Relaxed structures: P63/mmc MoS2(0001) on P-1 Mg2V2O7(001)

9 cells of MoS2(0001) on 3 of Mg2V2O7(001), with [1-100] along [010]; the film is strained by +2.9% and −3.0% in the plane and +0.6% along its normal. The learned potential PET-MAD placed the film on the substrate, for up to three pairs of terminations. DFT then relaxed up to 6 Å on each side of the interface, with the rest of the substrate held and the rest of the film rigid, and the same atoms of each slab alone.

The interface (24 Mg, 36 Mo, 84 O, 72 S and 24 V atoms), relaxed in r2SCAN+rVV10:
240
Lattice="-0.7843 5.3092 0 -14.7689 0 0 0 0 57.6" pbc="T T F"
O -12.134 3.109 6.968
O -7.211 3.109 6.968
O -2.288 3.109 6.968
O -13.797 0.848 7.235
O -8.874 0.848 7.235
O -3.951 0.848 7.235
Mg -10.739 4.484 7.546
Mg -5.816 4.484 7.546
Mg -0.893 4.484 7.546
V -13.218 2.268 7.925
V -8.295 2.268 7.925
V -3.372 2.268 7.925
O -14.488 3.264 8.507
O -9.565 3.264 8.507
O -4.642 3.264 8.507
O -11.891 5.15 8.916
O -6.968 5.15 8.916
O -2.045 5.15 8.916
O -12.53 2.033 9.59
O -7.607 2.033 9.59
O -2.684 2.033 9.59
V -11.566 0.669 10.241
V -6.643 0.669 10.241
V -1.72 0.669 10.241
Mg -14.031 3.04 10.733
Mg -9.108 3.04 10.733
Mg -4.185 3.04 10.733
O -10.177 1.285 11.019
O -5.254 1.285 11.019
O -0.331 1.285 11.019
O -13.293 4.901 11.174
O -8.37 4.901 11.174
O -3.447 4.901 11.174
O -10.585 3.85 12.005
O -5.662 3.85 12.005
O -0.739 3.85 12.005
O -12.858 2.145 12.257
O -7.935 2.145 12.257
O -3.012 2.145 12.257
Mg -13.925 0.385 12.467
Mg -9.002 0.385 12.467
Mg -4.079 0.385 12.467
V -11.503 2.856 13.03
V -6.58 2.856 13.03
V -1.657 2.856 13.03
O -10.452 1.557 13.724
O -5.529 1.557 13.724
O -0.606 1.557 13.724
O -12.002 3.76 14.304
O -7.079 3.76 14.304
O -2.156 3.76 14.304
O -14.385 5.254 14.476
O -9.462 5.254 14.476
O -4.539 5.254 14.476
V -14.681 1.019 15.278
V -9.758 1.019 15.278
V -4.835 1.019 15.278
Mg -13.207 4.243 15.788
Mg -8.284 4.243 15.788
Mg -3.36 4.243 15.788
O -13.895 2.345 15.956
O -8.972 2.345 15.956
O -4.049 2.345 15.956
O -11.19 0.575 16.207
O -6.267 0.575 16.207
O -1.344 0.575 16.207
O -14.532 5.246 17.048
O -9.609 5.246 17.048
O -4.686 5.246 17.048
O -11.827 3.476 17.299
O -6.904 3.476 17.299
O -1.981 3.476 17.299
Mg -12.515 1.578 17.467
Mg -7.592 1.578 17.467
Mg -2.669 1.578 17.467
V -11.041 4.802 17.977
V -6.118 4.802 17.977
V -1.195 4.802 17.977
O -11.337 0.567 18.78
O -6.414 0.567 18.78
O -1.491 0.567 18.78
O -13.72 2.061 18.951
O -8.797 2.061 18.951
O -3.874 2.061 18.951
O -15.27 4.264 19.532
O -10.347 4.264 19.532
O -5.424 4.264 19.532
V -14.219 2.966 20.226
V -9.296 2.966 20.226
V -4.373 2.966 20.226
Mg -11.012 0.127 20.788
Mg -6.089 0.127 20.788
Mg -1.166 0.127 20.788
O -12.863 3.67 20.986
O -7.944 3.668 20.996
O -3.02 3.667 20.994
O -10.217 1.965 21.25
O -5.295 1.968 21.253
O -0.376 1.97 21.252
O -12.44 0.926 22.069
O -7.502 0.92 22.079
O -2.588 0.921 22.098
O -10.617 4.539 22.242
O -5.708 4.54 22.244
O -0.784 4.538 22.238
Mg -11.679 2.774 22.496
Mg -6.763 2.777 22.512
Mg -1.848 2.781 22.514
V -9.221 5.149 23.016
V -14.16 5.158 23.007
V -4.332 5.172 23.034
O -13.167 3.8 23.627
O -8.243 3.786 23.66
O -3.365 3.8 23.669
O -13.826 0.646 24.357
O -8.877 0.658 24.356
O -4.016 0.677 24.368
O -11.232 2.505 24.707
O -1.391 2.549 24.714
O -6.304 2.532 24.792
V -12.481 3.534 25.276
V -7.578 3.539 25.331
V -2.659 3.542 25.314
Mg -10.047 1.324 25.72
Mg -0.236 1.331 25.705
Mg -5.138 1.322 25.804
O -11.882 4.939 25.982
O -7.008 4.956 26.035
O -2.101 4.968 26.011
O -13.613 2.731 26.211
O -8.688 2.721 26.284
O -3.721 2.705 26.299
S -5.21 1.307 28.921
S -7.211 3.657 28.945
S -3.983 4.267 28.939
S -11.62 0.136 29.03
S -8.435 0.709 28.954
S -1.969 1.902 28.966
S -10.426 3.067 28.994
S -0.771 4.857 29.006
S -13.577 2.491 29.06
Mo -6.673 0.139 30.485
Mo -3.468 0.737 30.489
Mo -8.658 2.5 30.514
Mo -5.46 3.101 30.481
Mo -2.267 3.688 30.517
Mo -10.65 4.86 30.548
Mo -0.275 1.323 30.573
Mo -11.851 1.912 30.595
Mo -13.841 4.274 30.595
S -5.211 1.311 32.031
S -7.184 3.673 32.049
S -11.578 0.122 32.139
S -8.38 0.719 32.068
S -2.043 1.9 32.079
S -10.361 3.082 32.107
S -4.017 4.265 32.05
S -0.834 4.838 32.119
S -13.593 2.482 32.15
S -6.651 0.176 35.196
S -3.456 0.766 35.196
S -0.261 1.356 35.196
S -11.835 1.946 35.196
S -8.64 2.536 35.196
S -5.445 3.126 35.196
S -2.251 3.715 35.196
S -13.825 4.305 35.196
S -10.63 4.895 35.196
Mo -11.58 0.162 36.752
Mo -8.385 0.752 36.752
Mo -5.19 1.342 36.752
Mo -1.995 1.931 36.752
Mo -13.569 2.521 36.752
Mo -10.374 3.111 36.752
Mo -7.18 3.701 36.752
Mo -3.985 4.291 36.752
Mo -0.79 4.881 36.752
S -6.651 0.176 38.309
S -3.456 0.766 38.309
S -0.261 1.356 38.309
S -11.835 1.946 38.309
S -8.64 2.536 38.309
S -5.445 3.126 38.309
S -2.251 3.715 38.309
S -13.825 4.305 38.309
S -10.63 4.895 38.309
S -11.58 0.166 41.435
S -8.385 0.755 41.435
S -5.19 1.345 41.435
S -1.995 1.935 41.435
S -13.569 2.525 41.435
S -10.374 3.115 41.435
S -7.179 3.705 41.435
S -3.985 4.295 41.435
S -0.79 4.885 41.435
Mo -6.65 0.18 42.991
Mo -3.456 0.77 42.991
Mo -0.261 1.36 42.991
Mo -11.835 1.95 42.991
Mo -8.64 2.54 42.991
Mo -5.445 3.13 42.991
Mo -2.25 3.72 42.991
Mo -13.824 4.309 42.991
Mo -10.63 4.899 42.991
S -11.579 0.165 44.548
S -8.384 0.755 44.548
S -5.189 1.345 44.548
S -1.994 1.935 44.548
S -13.569 2.525 44.548
S -10.374 3.115 44.548
S -7.179 3.704 44.548
S -3.984 4.294 44.548
S -0.789 4.884 44.548
S -6.659 0.191 47.6
S -3.465 0.781 47.6
S -0.27 1.371 47.6
S -11.844 1.961 47.6
S -8.649 2.551 47.6
S -5.454 3.141 47.6
S -2.259 3.731 47.6
S -13.833 4.321 47.6
S -10.639 4.911 47.6
Mo -11.589 0.175 49.157
Mo -8.394 0.765 49.157
Mo -5.2 1.355 49.157
Mo -2.005 1.944 49.157
Mo -13.579 2.534 49.157
Mo -10.384 3.124 49.157
Mo -7.189 3.714 49.157
Mo -3.994 4.304 49.157
Mo -0.799 4.894 49.157
S -6.659 0.19 50.713
S -3.464 0.779 50.713
S -0.27 1.369 50.713
S -11.844 1.959 50.713
S -8.649 2.549 50.713
S -5.454 3.139 50.713
S -2.259 3.729 50.713
S -13.833 4.319 50.713
S -10.638 4.909 50.713

The strained slab of P63/mmc MoS2(0001) alone (36 Mo and 72 S atoms), relaxed in r2SCAN+rVV10:
108
Lattice="-0.7843 5.3092 0 -14.7689 0 0 0 0 35.84" pbc="T T F"
S -11.604 0.133 7.079
S -8.409 0.723 7.078
S -5.214 1.313 7.079
S -2.019 1.903 7.079
S -13.593 2.491 7.079
S -10.399 3.082 7.079
S -7.204 3.672 7.079
S -4.009 4.263 7.079
S -0.814 4.851 7.08
Mo -6.676 0.147 8.635
Mo -3.481 0.737 8.635
Mo -0.286 1.327 8.635
Mo -11.86 1.916 8.636
Mo -8.666 2.506 8.635
Mo -5.471 3.097 8.635
Mo -2.276 3.687 8.635
Mo -13.85 4.275 8.635
Mo -10.655 4.866 8.635
S -11.605 0.132 10.191
S -8.411 0.723 10.19
S -5.216 1.313 10.191
S -2.021 1.903 10.191
S -13.595 2.492 10.191
S -10.399 3.081 10.19
S -7.205 3.672 10.191
S -4.01 4.262 10.191
S -0.816 4.852 10.191
S -6.686 0.146 13.244
S -3.491 0.735 13.244
S -0.297 1.325 13.244
S -11.871 1.915 13.244
S -8.676 2.505 13.244
S -5.481 3.095 13.244
S -2.286 3.685 13.244
S -13.86 4.275 13.244
S -10.665 4.865 13.244
Mo -11.616 0.132 14.801
Mo -8.421 0.721 14.801
Mo -5.226 1.311 14.801
Mo -2.031 1.901 14.801
Mo -13.605 2.491 14.801
Mo -10.41 3.081 14.801
Mo -7.215 3.671 14.801
Mo -4.021 4.261 14.801
Mo -0.826 4.851 14.801
S -6.686 0.146 16.357
S -3.492 0.735 16.357
S -0.297 1.325 16.357
S -11.871 1.915 16.357
S -8.676 2.505 16.357
S -5.481 3.095 16.357
S -2.286 3.685 16.357
S -13.86 4.275 16.357
S -10.666 4.865 16.357
S -11.615 0.135 19.484
S -8.421 0.725 19.484
S -5.226 1.315 19.484
S -2.031 1.905 19.484
S -13.605 2.495 19.484
S -10.41 3.085 19.484
S -7.215 3.675 19.484
S -4.02 4.265 19.484
S -0.825 4.854 19.484
Mo -6.686 0.15 21.04
Mo -3.491 0.74 21.04
Mo -0.296 1.33 21.04
Mo -11.87 1.919 21.04
Mo -8.676 2.509 21.04
Mo -5.481 3.099 21.04
Mo -2.286 3.689 21.04
Mo -13.86 4.279 21.04
Mo -10.665 4.869 21.04
S -11.615 0.135 22.596
S -8.42 0.725 22.596
S -5.225 1.315 22.596
S -2.03 1.904 22.596
S -13.604 2.494 22.596
S -10.409 3.084 22.596
S -7.215 3.674 22.596
S -4.02 4.264 22.596
S -0.825 4.854 22.596
S -6.695 0.161 25.649
S -3.5 0.751 25.649
S -0.305 1.341 25.649
S -11.88 1.931 25.649
S -8.685 2.521 25.649
S -5.49 3.111 25.649
S -2.295 3.7 25.649
S -13.869 4.29 25.649
S -10.674 4.88 25.649
Mo -11.625 0.144 27.205
Mo -8.43 0.734 27.205
Mo -5.235 1.324 27.205
Mo -2.04 1.914 27.205
Mo -13.614 2.504 27.205
Mo -10.42 3.094 27.205
Mo -7.225 3.684 27.205
Mo -4.03 4.274 27.205
Mo -0.835 4.864 27.205
S -6.695 0.159 28.762
S -3.5 0.749 28.762
S -0.305 1.339 28.762
S -11.879 1.929 28.762
S -8.685 2.519 28.762
S -5.49 3.109 28.762
S -2.295 3.699 28.762
S -13.869 4.289 28.762
S -10.674 4.879 28.762
